Relaxed structures from a DFT study of N in place of O at the 180° domain wall on (010) in polar orthorhombic (Pca21) HfO2

They can include metastable forms and reference structures, such as a clean host or a free molecule. Learned potentials proposed many of the starting structures, and made any amorphous part.

The defect with the wall at one place (Hf56NO111, charge -1), relaxed in r2SCAN+rVV10:
168
Lattice="5.013 5.2835 0 -5.013 5.2835 0 0.0002 0.0002 35.412" pbc="T T T"
O -1.208 1.38 0.217
O -3.715 6.545 0.217
O 1.298 6.545 0.217
O -1.208 6.664 0.217
Hf 0.081 2.823 1.165
Hf -2.426 5.103 1.166
Hf 2.587 5.103 1.166
Hf 0.081 8.107 1.165
O -3.074 3.322 2.138
O 1.939 3.322 2.138
O -0.567 4.604 2.138
O -0.567 9.888 2.138
O -0.556 1.96 2.895
O -3.063 5.967 2.896
O 1.95 5.967 2.896
O -0.557 7.243 2.895
Hf 0.11 0.175 3.875
Hf 0.11 5.458 3.875
Hf -2.396 7.753 3.875
Hf 2.617 7.753 3.875
O -1.142 3.867 4.849
O -3.648 4.061 4.849
O 1.365 4.061 4.85
O -1.141 9.151 4.849
O -1.151 1.225 5.242
O -1.151 6.508 5.241
O -3.657 6.704 5.241
O 1.356 6.704 5.241
Hf 0.108 2.815 6.24
Hf -2.398 5.114 6.24
Hf 2.615 5.114 6.24
Hf 0.108 8.099 6.24
O -3.088 3.341 7.219
O 1.926 3.341 7.22
O -0.581 4.588 7.219
O -0.581 9.872 7.219
O -0.587 1.942 7.931
O -3.094 5.988 7.93
O 1.919 5.989 7.929
O -0.588 7.225 7.93
Hf 0.107 0.17 8.947
Hf 0.107 5.456 8.945
Hf -2.399 7.759 8.946
Hf 2.614 7.76 8.946
O -1.136 3.861 9.915
O -3.642 4.073 9.916
O 1.371 4.073 9.913
O -1.135 9.141 9.914
O -1.156 1.22 10.294
O 1.351 1.427 10.296
O -1.155 6.503 10.296
O 1.35 6.712 10.293
Hf 0.111 2.818 11.314
Hf -2.396 5.116 11.317
Hf 2.614 5.116 11.316
Hf 0.108 8.096 11.32
O -3.09 3.344 12.283
O 1.925 3.341 12.281
O -0.583 4.59 12.286
O -0.585 9.874 12.28
O -0.594 1.941 12.985
O -3.103 5.994 12.995
O 1.9 6 12.982
O -0.603 7.224 12.995
Hf 0.104 0.166 14.014
Hf 0.102 5.451 14.026
Hf -2.415 7.764 14.028
Hf 2.611 7.759 14.019
O -1.15 3.865 14.983
O -3.653 4.059 14.975
O 1.385 4.088 14.963
O -1.136 9.138 14.975
O 3.845 6.488 15.326
O -1.165 6.511 15.368
O -3.669 6.694 15.376
O 1.346 6.709 15.367
Hf 0.093 2.799 16.427
Hf -2.407 5.106 16.374
Hf 2.62 5.122 16.38
Hf 0.091 8.094 16.385
O -3.114 3.343 17.348
O 1.951 3.332 17.33
O -0.585 4.624 17.335
O -0.589 9.846 17.341
N -0.592 1.935 18.097
O -3.054 5.952 18.107
O 1.859 5.962 18.072
O -0.608 7.237 18.091
Hf 0.072 0.22 19.049
Hf 2.636 7.722 19.029
Hf 0.061 5.462 19.077
Hf -2.448 7.751 19.069
O -1.19 3.899 20.07
O -3.691 4.048 20.087
O 1.314 4.037 20.051
O -1.197 9.164 20.054
O -1.177 6.534 20.464
O 3.839 6.519 20.532
O -3.671 6.684 20.481
O 1.334 6.662 20.464
Hf 0.071 2.812 21.412
Hf -2.432 5.102 21.41
Hf 2.583 5.099 21.417
Hf 0.096 8.107 21.393
O -3.079 3.32 22.422
O 1.923 3.318 22.413
O -0.573 4.597 22.413
O -0.582 9.871 22.422
O -0.562 1.969 23.193
O -3.076 5.952 23.185
O 1.942 5.953 23.186
O -0.567 7.246 23.173
Hf 0.077 0.178 24.121
Hf 0.078 5.467 24.117
Hf -2.426 7.739 24.116
Hf 2.586 7.74 24.126
O 1.304 3.905 25.098
O -1.204 4.017 25.099
O 1.303 9.189 25.101
O -1.204 9.297 25.101
O -1.174 1.253 25.542
O -1.174 6.54 25.536
O -3.679 6.666 25.539
O 1.332 6.665 25.54
Hf 0.043 2.82 26.458
Hf -2.465 5.102 26.46
Hf 2.547 5.1 26.46
Hf 0.041 8.103 26.46
O -1.816 3.322 27.456
O -4.322 4.599 27.458
O 0.69 4.599 27.457
O -1.816 8.606 27.458
O 0.672 1.963 28.218
O -1.833 5.96 28.218
O 3.178 5.959 28.219
O 0.672 7.246 28.219
Hf 0.012 0.176 29.169
Hf 0.013 5.459 29.17
Hf -2.495 7.747 29.17
Hf 2.519 7.747 29.169
O 1.276 3.873 30.163
O -1.231 4.05 30.163
O 3.782 4.05 30.163
O 1.276 9.156 30.163
O -1.241 1.411 30.568
O -3.748 6.513 30.568
O 1.265 6.513 30.568
O -1.241 6.694 30.568
Hf 0.015 2.816 31.529
Hf -2.492 5.108 31.529
Hf 2.521 5.108 31.529
Hf 0.015 8.1 31.529
O -1.829 3.324 32.512
O -4.335 4.6 32.512
O 0.678 4.6 32.512
O -1.829 8.607 32.512
O 0.685 1.964 33.273
O -1.822 5.961 33.273
O 3.191 5.961 33.273
O 0.685 7.247 33.273
Hf 0.04 0.181 34.239
Hf 0.039 5.465 34.239
Hf -2.467 7.744 34.239
Hf 2.546 7.744 34.239
O -1.179 3.904 35.192
O -3.685 4.022 35.192
O 1.328 4.022 35.192
O -1.179 9.187 35.192
